Relaxed structures from a DFT study of F on O's site at the I2 stacking fault on (0001) in ZnO (P63mc)

They can include metastable forms and reference structures, such as a clean host or a free molecule. Learned potentials proposed many of the starting structures, and made any amorphous part.

A guest at one site (FO119Zn120, charge +1), relaxed in r2SCAN:
240
Lattice="9.7068 -5.6042 0 0 11.2085 0 -1.6178 -0.934 26.0828" pbc="T T T"
Zn 0 0 -0.001
O 4.854 -2.803 1.972
O 8.091 -2.804 1.976
O 0 -0.001 1.979
O 3.234 -0.002 1.976
O 6.471 -0.001 1.972
O 1.616 2.8 1.976
O 4.853 2.801 1.972
O 8.089 2.804 1.976
O 0 5.604 1.972
O 3.236 5.604 1.972
O 6.473 5.602 1.976
O 1.618 8.408 1.976
Zn 6.471 -3.737 2.593
Zn 1.617 -0.934 2.602
Zn 4.854 -0.935 2.592
Zn 8.089 -0.934 2.592
Zn 0 1.866 2.602
Zn 3.236 1.867 2.592
Zn 6.471 1.867 2.592
Zn 1.618 4.67 2.592
Zn 4.853 4.669 2.592
Zn 8.09 4.67 2.602
Zn 0 7.472 2.593
Zn 3.236 7.472 2.592
O 6.471 -3.736 4.576
O 1.616 -0.933 4.588
O 4.854 -0.935 4.574
O 8.09 -0.934 4.574
O 0 1.864 4.588
O 3.237 1.868 4.576
O 6.471 1.867 4.574
O 1.618 4.67 4.574
O 4.854 4.669 4.574
O 8.092 4.671 4.588
O 0 7.471 4.576
O 3.236 7.472 4.574
Zn 4.853 -2.802 5.19
Zn 8.086 -2.8 5.189
Zn 0.001 -0.001 5.209
Zn 3.24 0.001 5.189
Zn 6.472 -0.001 5.189
Zn 1.622 2.804 5.189
Zn 4.855 2.802 5.19
Zn 8.089 2.797 5.189
Zn 0.001 5.603 5.19
Zn 3.236 5.604 5.189
Zn 6.468 5.605 5.189
Zn 1.619 8.402 5.189
O 4.854 -2.803 7.175
O 8.085 -2.799 7.178
O 0.001 -0.001 7.211
O 3.242 0.001 7.177
O 6.472 -0.001 7.174
O 1.623 2.805 7.177
O 4.854 2.802 7.175
O 8.088 2.796 7.178
O 0.001 5.604 7.175
O 3.236 5.604 7.174
O 6.466 5.605 7.178
O 1.62 8.4 7.178
Zn 6.469 -3.735 7.79
Zn 1.638 -0.946 7.772
Zn 4.859 -0.937 7.789
Zn 8.089 -0.929 7.789
Zn 0.001 1.89 7.772
Zn 3.239 1.869 7.79
Zn 6.467 1.864 7.789
Zn 1.619 4.675 7.789
Zn 4.849 4.667 7.789
Zn 8.07 4.658 7.772
Zn 0.001 7.468 7.79
Zn 3.241 7.468 7.789
O 6.476 -3.738 9.778
O 1.628 -0.939 9.783
O 4.857 -0.938 9.776
O 8.092 -0.93 9.776
O 0.001 1.879 9.783
O 3.233 1.866 9.778
O 6.467 1.868 9.776
O 1.616 4.674 9.776
O 4.852 4.666 9.776
O 8.081 4.665 9.783
O 0.001 7.477 9.778
O 3.241 7.472 9.776
Zn 0.001 0 10.18
Zn 4.857 -2.804 10.398
Zn 8.081 -2.79 10.391
Zn 3.252 0.002 10.391
Zn 6.472 0 10.391
Zn 1.628 2.814 10.391
Zn 4.851 2.801 10.398
Zn 8.084 2.788 10.391
Zn 0.001 5.608 10.398
Zn 3.237 5.604 10.391
Zn 6.457 5.606 10.391
Zn 1.625 8.392 10.391
O 4.863 -2.807 12.386
O 8.099 -2.795 12.382
F 0.001 0 12.399
O 3.238 -0.011 12.382
O 6.472 0 12.379
O 1.61 2.809 12.382
O 4.845 2.797 12.386
O 8.08 2.807 12.382
O 0.001 5.615 12.386
O 3.237 5.604 12.379
O 6.471 5.594 12.382
O 1.629 8.411 12.382
Zn 3.254 -1.878 13.033
Zn 6.464 -1.853 13.027
Zn 4.871 0.934 13.027
Zn 8.081 0.92 13.027
Zn 6.455 3.727 13.032
Zn 0.001 3.756 13.033
Zn 3.245 3.751 13.027
Zn 1.627 6.524 13.027
Zn 4.838 6.538 13.027
Zn 7.93 -4.577 13.089
Zn 1.779 1.027 13.089
Zn 0.001 9.156 13.088
O 8.097 -4.673 15.008
O 3.239 -1.869 15.003
O 6.477 -1.871 15.001
O 1.612 0.931 15.008
O 4.848 0.932 15.001
O 8.09 0.941 15.001
O 0.001 3.74 15.004
O 3.231 3.733 15.001
O 6.469 3.736 15.003
O 1.618 6.545 15.001
O 4.86 6.536 15.001
O 0.001 9.349 15.008
Zn 6.461 -3.729 15.669
Zn 1.63 -0.94 15.662
Zn 4.858 -0.935 15.652
Zn 8.089 -0.928 15.652
Zn 0.001 1.882 15.662
Zn 3.247 1.875 15.669
Zn 6.468 1.866 15.652
Zn 1.619 4.676 15.652
Zn 4.85 4.669 15.652
Zn 8.078 4.664 15.662
Zn 0.001 7.461 15.669
Zn 3.24 7.47 15.652
O 6.473 -3.736 17.625
O 1.618 -0.933 17.621
O 4.855 -0.934 17.617
O 8.089 -0.932 17.617
O 0 1.869 17.621
O 3.234 1.868 17.625
O 6.47 1.869 17.617
O 1.618 4.673 17.617
O 4.853 4.67 17.617
O 8.089 4.671 17.621
O 0 7.475 17.625
O 3.237 7.473 17.617
Zn 8.091 -4.67 18.27
Zn 3.238 -1.869 18.265
Zn 6.473 -1.865 18.267
Zn 1.617 0.934 18.271
Zn 4.855 0.933 18.267
Zn 8.086 0.935 18.267
Zn 0 3.74 18.265
Zn 3.234 3.74 18.267
Zn 6.469 3.736 18.265
Zn 1.621 6.539 18.267
Zn 4.852 6.537 18.267
Zn 0 9.343 18.27
O 8.089 -4.669 20.235
O 3.236 -1.867 20.232
O 6.472 -1.867 20.233
O 1.617 0.935 20.235
O 4.854 0.935 20.233
O 8.089 0.935 20.233
O 0 3.737 20.232
O 3.235 3.737 20.233
O 6.471 3.737 20.231
O 1.618 6.539 20.233
O 4.853 6.539 20.233
O 0 9.342 20.235
Zn 6.471 -3.735 20.873
Zn 1.619 -0.934 20.875
Zn 4.853 -0.933 20.873
Zn 8.089 -0.933 20.873
Zn 0 1.87 20.874
Zn 3.236 1.869 20.873
Zn 6.471 1.869 20.873
Zn 1.618 4.671 20.873
Zn 4.854 4.671 20.873
Zn 8.088 4.671 20.874
Zn 0 7.473 20.873
Zn 3.236 7.473 20.873
O 6.471 -3.736 22.843
O 1.617 -0.934 22.844
O 4.853 -0.934 22.843
O 8.089 -0.933 22.844
O 0 1.868 22.844
O 3.235 1.868 22.844
O 6.471 1.869 22.843
O 1.617 4.671 22.843
O 4.854 4.67 22.843
O 8.088 4.67 22.844
O 0 7.473 22.843
O 3.236 7.473 22.844
Zn 8.089 -4.67 23.478
Zn 3.235 -1.868 23.477
Zn 6.471 -1.868 23.476
Zn 1.617 0.934 23.477
Zn 4.853 0.935 23.476
Zn 8.089 0.935 23.477
Zn 0 3.737 23.477
Zn 3.236 3.737 23.476
Zn 6.471 3.737 23.478
Zn 1.617 6.539 23.476
Zn 4.854 6.538 23.477
Zn -0.001 9.341 23.478
O 8.089 -4.671 25.452
O 3.235 -1.868 25.451
O 6.471 -1.869 25.451
O 1.617 0.934 25.452
O 4.854 0.934 25.451
O 8.089 0.935 25.452
O 0 3.735 25.451
O 3.236 3.737 25.451
O 6.472 3.737 25.452
O 1.617 6.539 25.451
O 4.854 6.538 25.452
O -0.001 9.341 25.452
Zn 3.236 -3.736 26.076
Zn 6.472 -3.737 26.079
Zn 1.617 -0.935 26.079
Zn 4.853 -0.934 26.076
Zn -0.001 1.867 26.079
Zn 3.236 1.868 26.076
Zn 6.471 1.869 26.08
Zn -1.618 4.67 26.076
Zn 1.618 4.67 26.076
Zn 4.854 4.67 26.08
Zn 0 7.473 26.079

A guest at one site (FO119Zn120, charge +1), relaxed in r2SCAN:
240
Lattice="9.7068 -5.6042 0 0 11.2085 0 -1.6178 -0.934 26.0828" pbc="T T T"
Zn 4.856 -2.801 0.001
Zn 8.092 -2.801 0.001
Zn 0.003 0.002 0.001
Zn 3.238 0.001 0.002
Zn 6.474 0.001 0
Zn 1.62 2.804 0.002
Zn 4.856 2.804 0.001
Zn 8.092 2.804 0.001
Zn 0.003 5.606 0.001
Zn 3.238 5.606 0
Zn 6.474 5.606 0.001
Zn 1.62 8.408 0.001
O 4.857 -2.8 1.975
O 8.093 -2.801 1.975
O 0.003 0.002 1.976
O 3.238 0.002 1.976
O 6.474 0.002 1.975
O 1.62 2.804 1.976
O 4.856 2.804 1.975
O 8.092 2.804 1.975
O 0.003 5.606 1.975
O 3.238 5.606 1.975
O 6.474 5.606 1.975
O 1.621 8.409 1.975
Zn 6.474 -3.734 2.601
Zn 1.621 -0.932 2.604
Zn 4.856 -0.932 2.602
Zn 8.092 -0.932 2.601
Zn 0.003 1.87 2.604
Zn 3.238 1.87 2.603
Zn 6.474 1.87 2.601
Zn 1.621 4.672 2.602
Zn 4.856 4.672 2.601
Zn 8.092 4.672 2.602
Zn 0.003 7.475 2.601
Zn 3.238 7.475 2.601
O 6.475 -3.734 4.579
O 1.621 -0.931 4.582
O 4.856 -0.931 4.581
O 8.092 -0.932 4.579
O 0.004 1.87 4.582
O 3.238 1.87 4.582
O 6.474 1.87 4.579
O 1.621 4.672 4.581
O 4.856 4.672 4.579
O 8.093 4.673 4.581
O 0.003 7.475 4.579
O 3.238 7.475 4.579
Zn 4.857 -2.8 5.198
Zn 8.092 -2.8 5.201
Zn 0.003 0.002 5.204
Zn 3.239 0.002 5.203
Zn 6.475 0.002 5.198
Zn 1.621 2.804 5.203
Zn 4.856 2.804 5.2
Zn 8.092 2.804 5.199
Zn 0.003 5.607 5.199
Zn 3.239 5.607 5.199
Zn 6.473 5.607 5.199
Zn 1.621 8.409 5.201
O 4.857 -2.802 7.181
O 8.092 -2.801 7.184
O 0.002 0.001 7.188
O 3.238 0.001 7.188
O 6.475 0.001 7.181
O 1.62 2.804 7.188
O 4.854 2.803 7.183
O 8.09 2.802 7.181
O 0.002 5.608 7.181
O 3.238 5.608 7.181
O 6.471 5.606 7.181
O 1.62 8.409 7.184
Zn 6.474 -3.736 7.797
Zn 1.62 -0.933 7.8
Zn 4.86 -0.935 7.792
Zn 8.092 -0.932 7.797
Zn 0.001 1.87 7.8
Zn 3.239 1.87 7.8
Zn 6.473 1.869 7.797
Zn 1.62 4.677 7.793
Zn 4.854 4.672 7.797
Zn 8.087 4.67 7.793
Zn 0.001 7.475 7.797
Zn 3.238 7.475 7.797
O 6.476 -3.738 9.782
O 1.619 -0.93 9.791
O 4.862 -0.938 9.78
O 8.094 -0.935 9.782
O 0.004 1.867 9.791
O 3.233 1.867 9.791
O 6.469 1.866 9.782
O 1.619 4.679 9.78
O 4.85 4.669 9.782
O 8.082 4.667 9.78
O 0 7.477 9.782
O 3.237 7.477 9.782
Zn 4.859 -2.805 10.396
Zn 8.088 -2.801 10.398
Zn -0.014 -0.008 10.377
Zn 3.251 -0.008 10.378
Zn 6.478 -0.001 10.396
Zn 1.619 2.819 10.378
Zn 4.856 2.804 10.398
Zn 8.085 2.799 10.396
Zn 0 5.611 10.396
Zn 3.238 5.611 10.397
Zn 6.466 5.603 10.396
Zn 1.619 8.405 10.398
O 4.857 -2.803 12.388
O 8.091 -2.805 12.392
O -0.007 -0.005 12.396
O 3.241 -0.005 12.396
O 6.472 -0.006 12.388
O 1.616 2.808 12.396
O 4.849 2.799 12.392
O 8.083 2.801 12.388
O 0.001 5.607 12.388
O 3.232 5.606 12.389
O 6.468 5.599 12.388
O 1.617 8.409 12.392
Zn 1.617 0.933 12.806
Zn 8.073 -4.67 13.004
Zn 3.24 -1.883 13.004
Zn 6.472 -1.871 13.013
Zn 4.867 0.934 13.004
Zn 8.088 0.933 13.003
Zn -0.01 3.746 13.004
Zn 3.243 3.746 13.004
Zn 6.467 3.733 13.013
Zn 1.617 6.54 13.013
Zn 4.852 6.537 13.003
Zn -0.007 9.326 13.004
O 8.086 -4.683 14.995
O 3.243 -1.866 14.995
O 6.477 -1.875 15.001
F 1.616 0.932 15.014
O 4.852 0.921 14.995
O 8.086 0.932 14.991
O 0.006 3.74 14.995
O 3.224 3.74 14.995
O 6.46 3.729 15.001
O 1.615 6.546 15.001
O 4.851 6.536 14.991
O -0.012 9.343 14.995
Zn 6.452 -3.74 15.638
Zn 4.866 -0.945 15.647
Zn 8.079 -0.921 15.638
Zn 6.485 1.865 15.638
Zn 1.615 4.686 15.647
Zn 4.858 4.683 15.638
Zn 8.071 4.659 15.646
Zn -0.012 7.456 15.638
Zn 3.242 7.456 15.638
Zn 1.615 -1.123 15.701
Zn -0.164 1.959 15.701
Zn 3.395 1.959 15.702
O 6.474 -3.741 17.607
O 1.616 -0.931 17.618
O 4.852 -0.936 17.614
O 8.092 -0.938 17.607
O 0.002 1.864 17.618
O 3.23 1.864 17.618
O 6.465 1.863 17.607
O 1.616 4.669 17.614
O 4.847 4.666 17.607
O 8.087 4.668 17.613
O -0.002 7.476 17.607
O 3.234 7.476 17.607
Zn 8.077 -4.681 18.274
Zn 3.247 -1.874 18.274
Zn 6.474 -1.872 18.256
Zn 1.616 0.932 18.27
Zn 4.862 0.923 18.274
Zn 8.087 0.932 18.256
Zn 0.001 3.748 18.274
Zn 3.231 3.748 18.275
Zn 6.465 3.732 18.257
Zn 1.616 6.542 18.257
Zn 4.852 6.537 18.256
Zn -0.015 9.334 18.274
O 8.09 -4.671 20.232
O 3.235 -1.868 20.232
O 6.471 -1.869 20.222
O 1.618 0.934 20.227
O 4.852 0.933 20.232
O 8.089 0.934 20.222
O 0 3.735 20.232
O 3.235 3.735 20.232
O 6.471 3.735 20.222
O 1.618 6.538 20.222
O 4.853 6.538 20.222
O 0 9.341 20.232
Zn 6.469 -3.735 20.872
Zn 1.618 -0.935 20.878
Zn 4.856 -0.936 20.876
Zn 8.086 -0.933 20.872
Zn 0 1.868 20.878
Zn 3.235 1.868 20.879
Zn 6.473 1.869 20.872
Zn 1.618 4.673 20.876
Zn 4.856 4.671 20.872
Zn 8.086 4.668 20.876
Zn 0 7.469 20.872
Zn 3.235 7.469 20.872
O 6.472 -3.735 22.838
O 1.619 -0.933 22.843
O 4.855 -0.934 22.841
O 8.09 -0.933 22.838
O 0.002 1.868 22.843
O 3.236 1.868 22.843
O 6.473 1.869 22.838
O 1.619 4.672 22.841
O 4.855 4.671 22.838
O 8.09 4.67 22.841
O 0.001 7.473 22.838
O 3.237 7.473 22.838
Zn 8.089 -4.67 23.48
Zn 3.237 -1.868 23.48
Zn 6.473 -1.868 23.481
Zn 1.619 0.935 23.484
Zn 4.856 0.935 23.48
Zn 8.09 0.935 23.48
Zn 0.001 3.738 23.48
Zn 3.237 3.738 23.48
Zn 6.472 3.736 23.481
Zn 1.619 6.54 23.481
Zn 4.855 6.539 23.48
Zn 0.001 9.34 23.48
O 8.092 0.936 25.449
O 4.856 6.54 25.449
O 8.091 -4.669 25.45
O 3.238 -1.867 25.45
O 6.474 -1.867 25.45
O 1.62 0.936 25.453
O 4.856 0.936 25.45
O 0.002 3.738 25.45
O 3.238 3.738 25.45
O 6.474 3.738 25.45
O 1.62 6.54 25.45
O 0.002 9.342 25.45

A guest at one site (FO119Zn120, charge +1), relaxed in r2SCAN:
240
Lattice="9.7068 -5.6042 0 0 11.2085 0 -1.6178 -0.934 26.0828" pbc="T T T"
O 4.853 -2.801 1.968
O 8.089 -2.802 1.968
O -0.001 0.001 1.969
O 3.235 0.005 1.981
O 6.471 0.001 1.969
O 1.62 2.801 1.981
O 4.849 2.801 1.981
O 8.088 2.803 1.967
O 0 5.605 1.967
O 3.235 5.605 1.969
O 6.47 5.605 1.968
O 1.617 8.408 1.967
Zn 6.47 -3.735 2.581
Zn 1.614 -0.935 2.583
Zn 4.855 -0.935 2.583
Zn 8.089 -0.934 2.582
Zn -0.004 1.867 2.583
Zn 3.235 1.869 2.606
Zn 6.473 1.867 2.583
Zn 1.617 4.674 2.583
Zn 4.853 4.674 2.583
Zn 8.087 4.67 2.582
Zn -0.001 7.473 2.581
Zn 3.235 7.474 2.582
O 6.47 -3.735 4.567
O 1.613 -0.936 4.572
O 4.856 -0.936 4.572
O 8.089 -0.934 4.567
O -0.005 1.867 4.572
O 3.234 1.869 4.609
O 6.474 1.867 4.572
O 1.616 4.675 4.572
O 4.853 4.675 4.572
O 8.086 4.67 4.567
O -0.001 7.473 4.567
O 3.234 7.475 4.567
Zn 4.853 -2.807 5.182
Zn 8.083 -2.8 5.182
Zn -0.006 -0.002 5.182
Zn 3.234 -0.021 5.172
Zn 6.475 -0.002 5.182
Zn 1.597 2.814 5.171
Zn 4.871 2.814 5.171
Zn 8.093 2.805 5.182
Zn -0.005 5.608 5.182
Zn 3.234 5.61 5.182
Zn 6.474 5.608 5.182
Zn 1.616 8.402 5.182
O 4.851 -2.803 7.168
O 8.086 -2.8 7.169
O -0.004 0 7.17
O 3.234 -0.01 7.186
O 6.471 0 7.17
O 1.607 2.808 7.186
O 4.861 2.808 7.186
O 8.088 2.804 7.168
O -0.004 5.605 7.168
O 3.234 5.607 7.17
O 6.471 5.605 7.168
O 1.617 8.405 7.168
Zn 3.234 1.869 7.583
Zn 6.469 -3.736 7.782
Zn 1.601 -0.943 7.784
Zn 4.866 -0.944 7.784
Zn 8.09 -0.935 7.79
Zn -0.018 1.861 7.784
Zn 6.486 1.861 7.784
Zn 1.614 4.688 7.784
Zn 4.853 4.688 7.784
Zn 8.084 4.669 7.79
Zn -0.002 7.473 7.783
Zn 3.234 7.476 7.79
O 6.47 -3.736 9.766
O 1.606 -0.929 9.77
O 4.864 -0.93 9.77
O 8.097 -0.939 9.772
O -0.002 1.856 9.77
F 3.235 1.868 9.784
O 6.472 1.856 9.77
O 1.626 4.678 9.769
O 4.843 4.677 9.769
O 8.079 4.665 9.772
O -0.001 7.472 9.766
O 3.235 7.483 9.772
Zn 4.861 -2.817 10.412
Zn 8.072 -2.803 10.412
Zn -0.019 -0.011 10.42
Zn 6.488 -0.011 10.42
Zn 8.105 2.801 10.412
Zn -0.009 5.619 10.412
Zn 3.235 5.625 10.42
Zn 6.478 5.618 10.412
Zn 1.609 8.392 10.412
Zn 3.235 -0.185 10.471
Zn 1.457 2.895 10.472
Zn 5.012 2.894 10.471
O 4.854 -2.798 12.387
O 8.095 -2.806 12.387
O -0.002 -0.003 12.39
O 3.236 0.006 12.392
O 6.475 -0.003 12.39
O 1.625 2.797 12.392
O 4.847 2.797 12.392
O 8.084 2.798 12.387
O 0.006 5.6 12.387
O 3.236 5.606 12.39
O 6.466 5.599 12.387
O 1.619 8.411 12.387
Zn 8.085 -4.674 13.039
Zn 6.476 -1.873 13.04
Zn 1.607 0.926 13.048
Zn 4.866 0.926 13.048
Zn 8.094 0.93 13.04
Zn 3.236 3.748 13.048
Zn 1.618 6.542 13.04
Zn 4.855 6.542 13.04
Zn -0.003 9.336 13.04
Zn 3.237 -1.882 13.056
Zn -0.01 3.741 13.056
Zn 6.482 3.741 13.056
O 8.09 -4.673 15.009
O 3.238 -1.868 15.016
O 6.474 -1.871 15.009
O 1.62 0.932 15.011
O 4.855 0.932 15.011
O 8.092 0.931 15.009
O 0.004 3.733 15.016
O 3.238 3.734 15.011
O 6.471 3.733 15.016
O 1.62 6.537 15.009
O 4.855 6.537 15.009
O 0.001 9.338 15.009
Zn 6.473 -3.738 15.657
Zn 1.616 -0.937 15.66
Zn 4.859 -0.937 15.66
Zn 8.09 -0.936 15.66
Zn 0 1.863 15.66
Zn 3.238 1.866 15.659
Zn 6.476 1.863 15.66
Zn 1.621 4.671 15.66
Zn 4.854 4.671 15.66
Zn 8.092 4.669 15.659
Zn 0.002 7.47 15.657
Zn 3.238 7.469 15.66
O 6.474 -3.739 17.624
O 1.62 -0.936 17.625
O 4.856 -0.936 17.626
O 8.091 -0.937 17.626
O 0.002 1.865 17.625
O 3.238 1.866 17.625
O 6.474 1.865 17.626
O 1.621 4.668 17.626
O 4.855 4.668 17.626
O 8.091 4.668 17.625
O 0.002 7.47 17.624
O 3.238 7.47 17.626
Zn 8.091 -4.673 18.266
Zn 3.238 -1.87 18.265
Zn 6.474 -1.871 18.266
Zn 1.62 0.932 18.266
Zn 4.856 0.932 18.266
Zn 8.092 0.932 18.266
Zn 0.003 3.733 18.265
Zn 3.238 3.734 18.266
Zn 6.473 3.734 18.265
Zn 1.62 6.536 18.266
Zn 4.856 6.536 18.266
Zn 0.002 9.338 18.266
O 8.092 -4.672 20.236
O 3.238 -1.869 20.236
O 6.474 -1.87 20.236
O 1.621 0.932 20.236
O 4.856 0.932 20.236
O 8.092 0.932 20.236
O 0.003 3.734 20.236
O 3.238 3.734 20.236
O 6.474 3.734 20.236
O 1.62 6.536 20.236
O 4.856 6.537 20.236
O 0.003 9.339 20.236
Zn 6.474 -3.738 20.87
Zn 1.62 -0.935 20.87
Zn 4.856 -0.936 20.87
Zn 8.092 -0.936 20.869
Zn 0.003 1.866 20.87
Zn 3.238 1.866 20.871
Zn 6.473 1.866 20.869
Zn 1.62 4.668 20.87
Zn 4.856 4.668 20.869
Zn 8.092 4.669 20.87
Zn 0.003 7.471 20.87
Zn 3.238 7.471 20.869
O 6.474 -3.738 22.844
O 1.619 -0.934 22.845
O 4.854 -0.935 22.845
O 8.091 -0.936 22.844
O 0.002 1.867 22.845
O 3.236 1.867 22.845
O 6.472 1.867 22.844
O 1.619 4.669 22.845
O 4.854 4.669 22.844
O 8.091 4.67 22.845
O 0.002 7.472 22.844
O 3.237 7.472 22.844
Zn 8.092 -4.671 23.472
Zn 3.236 -1.868 23.472
Zn 6.472 -1.869 23.469
Zn 1.619 0.933 23.475
Zn 4.854 0.934 23.472
Zn 8.09 0.933 23.469
Zn 0.002 3.734 23.472
Zn 3.237 3.734 23.472
Zn 6.473 3.735 23.469
Zn 1.619 6.537 23.469
Zn 4.855 6.537 23.469
Zn 0.002 9.34 23.472
O 6.471 -1.868 25.448
O 8.089 0.934 25.448
O 6.472 3.737 25.448
O 1.618 6.538 25.448
O 4.854 6.538 25.448
O 8.092 -4.669 25.452
O 3.234 -1.867 25.452
O 1.618 0.934 25.454
O 4.852 0.935 25.452
O 0.001 3.734 25.452
O 3.236 3.734 25.452
O 0.003 9.342 25.452
Zn 3.236 -3.736 26.067
Zn 6.472 -3.736 26.067
Zn -1.617 -0.934 26.069
Zn 1.618 -0.932 26.078
Zn 4.854 -0.934 26.069
Zn 0.002 1.867 26.078
Zn 3.234 1.867 26.078
Zn 6.472 1.868 26.067
Zn -1.618 4.67 26.067
Zn 1.618 4.67 26.069
Zn 4.854 4.67 26.067
Zn 0 7.472 26.067
